Relaxed surfaces of SrBa3Te2Se2 (R-3m)

Miller indices refer to the conventional cell with roughly a = 4.8 Å, c = 46.6 Å. A slab's termination, or an adsorbate's site, needn't be the most stable one. Unless it was free, the lattice is the bulk crystal's, which may come from another functional.

A (01-18) slab (12 Ba, 8 Se, 4 Sr and 8 Te atoms), relaxed in r2SCAN+rVV10:
32
Lattice="4.7404 0 0 0 19.0496 0 0 0 26.2618" pbc="T T F"
Te 2.37 11.902 7.812
Ba 0 14.475 7.864
Te 2.37 17.022 7.875
Ba 0 9.328 8.047
Ba 0 0.484 8.251
Se 2.37 6.999 8.259
Se 2.37 2.739 8.44
Sr 0 4.852 8.522
Ba 2.37 12.056 11.305
Te 0 14.575 11.282
Ba 2.37 17.099 11.378
Se 0 0.367 11.511
Ba 2.37 7.034 11.511
Te 0 9.549 11.456
Sr 2.37 2.536 11.566
Se 0 4.709 11.59
Sr 0 0.175 14.696
Se 2.37 17.052 14.671
Se 2.37 2.344 14.751
Te 2.37 12.211 14.806
Ba 0 14.727 14.751
Ba 0 4.662 14.884
Te 2.37 7.185 14.98
Ba 0 9.704 14.957
Sr 2.37 16.909 17.74
Se 0 19.022 17.822
Ba 2.37 2.227 18.011
Se 0 14.762 18.003
Ba 2.37 12.433 18.215
Te 0 4.738 18.387
Ba 2.37 7.286 18.397
Te 0 9.859 18.45

A (0 1 -1 11) slab (24 Ba, 16 Se, 8 Sr and 16 Te atoms), relaxed in r2SCAN+rVV10 with the first 22 atoms held:
64
Lattice="9.4807 0 0 2.3702 21.6709 0 0 0 27.6132" pbc="T T F"
Ba 2.37 14.73 11.867
Ba 7.111 14.73 11.867
Te 4.74 17.203 12.353
Te 9.481 17.203 12.353
Ba 2.37 19.674 12.837
Ba 7.111 19.674 12.837
Te 2.37 0.475 13.321
Te 7.111 0.475 13.321
Ba 4.74 2.948 13.807
Ba 9.481 2.948 13.807
Se 2.37 5.248 14.125
Se 7.111 5.248 14.125
Sr 4.74 7.413 14.314
Sr 9.481 7.413 14.314
Se 2.37 9.579 14.502
Se 7.111 9.579 14.502
Ba 4.74 11.878 14.821
Ba 9.481 11.878 14.821
Te 2.37 14.351 15.306
Te 7.111 14.351 15.306
Ba 4.74 16.823 15.79
Ba 9.481 16.823 15.79
Ba 9.481 9.044 8.008
Se 2.25 11.011 8.344
Se 7.231 11.011 8.345
Sr 4.741 12.887 8.586
Sr 9.48 13.124 8.673
Se 2.388 15.256 8.695
Se 7.092 15.256 8.691
Ba 4.74 17.547 8.963
Ba 9.481 17.572 8.968
Te 2.37 20.121 9.312
Te 7.11 20.119 9.364
Ba 2.36 0.901 9.885
Ba 7.12 0.902 9.885
Te 9.481 3.419 10.249
Te 4.74 3.366 10.257
Ba 2.421 5.775 10.934
Ba 7.06 5.774 10.935
Se 9.481 8.032 11.028
Se 4.741 7.994 11.262
Sr 2.441 10.22 11.346
Sr 7.04 10.22 11.346
Se 4.74 12.401 11.614
Se 9.482 12.405 11.663
Te 2.37 19.375 16.27
Te 7.111 19.381 16.462
Ba 2.316 0.194 16.685
Ba 7.165 0.194 16.685
Se 4.74 2.462 17.003
Se 9.481 2.501 17.009
Sr 2.38 4.664 17.104
Sr 7.101 4.664 17.104
Se 4.743 6.705 17.389
Se 9.478 6.711 17.353
Ba 2.37 8.948 17.707
Ba 7.111 8.957 17.709
Te 4.724 11.301 18.303
Te 9.498 11.296 18.328
Ba 7.112 13.714 18.691
Ba 2.369 13.787 18.716
Te 4.753 16.128 19.218
Te 9.469 16.13 19.215
Ba 7.11 18.217 19.637

A (01-15) slab (18 Ba, 12 Se, 6 Sr and 12 Te atoms), relaxed in r2SCAN+rVV10 with the first 18 atoms held:
48
Lattice="9.4807 0 0 2.3702 17.0252 0 0 0 27.0775" pbc="T T F"
Te 2.37 1.924 11.659
Te 7.111 1.924 11.659
Ba 2.37 16.464 12.063
Ba 7.111 16.464 12.063
Te 4.74 13.978 12.466
Te 9.481 13.978 12.466
Ba 2.37 11.49 12.869
Ba 7.111 11.49 12.869
Se 4.74 9.223 13.368
Se 9.481 9.223 13.368
Sr 2.37 7.126 13.942
Sr 7.111 7.126 13.942
Se 4.74 5.03 14.517
Se 9.481 5.03 14.517
Ba 2.37 2.762 15.016
Ba 7.111 2.762 15.016
Te 4.74 0.274 15.418
Te 9.481 0.274 15.418
Te 4.732 3.289 7.735
Ba 2.519 0.943 8.333
Ba 6.962 0.957 8.332
Te 7.119 15.498 8.646
Te 2.363 15.633 8.589
Ba 9.503 13.043 9.17
Ba 4.72 13.054 9.2
Se 2.369 10.803 9.705
Se 7.113 10.814 9.704
Sr 4.745 8.699 10.371
Sr 9.477 8.723 10.373
Ba 4.739 4.434 10.942
Se 2.337 6.674 10.859
Se 7.143 6.671 10.859
Ba 9.481 4.508 11.335
Ba 9.48 14.681 15.792
Ba 4.742 14.787 16.228
Te 2.353 12.307 16.295
Te 7.129 12.303 16.295
Ba 4.736 9.878 16.588
Ba 9.485 9.862 16.586
Se 2.368 7.66 17.041
Se 7.113 7.66 17.044
Sr 4.758 5.649 17.451
Sr 9.461 5.652 17.48
Se 2.363 3.638 18.144
Se 7.119 3.501 18.19
Ba 4.581 1.434 18.673
Ba 9.641 1.42 18.675
Te 4.751 16.133 19.367
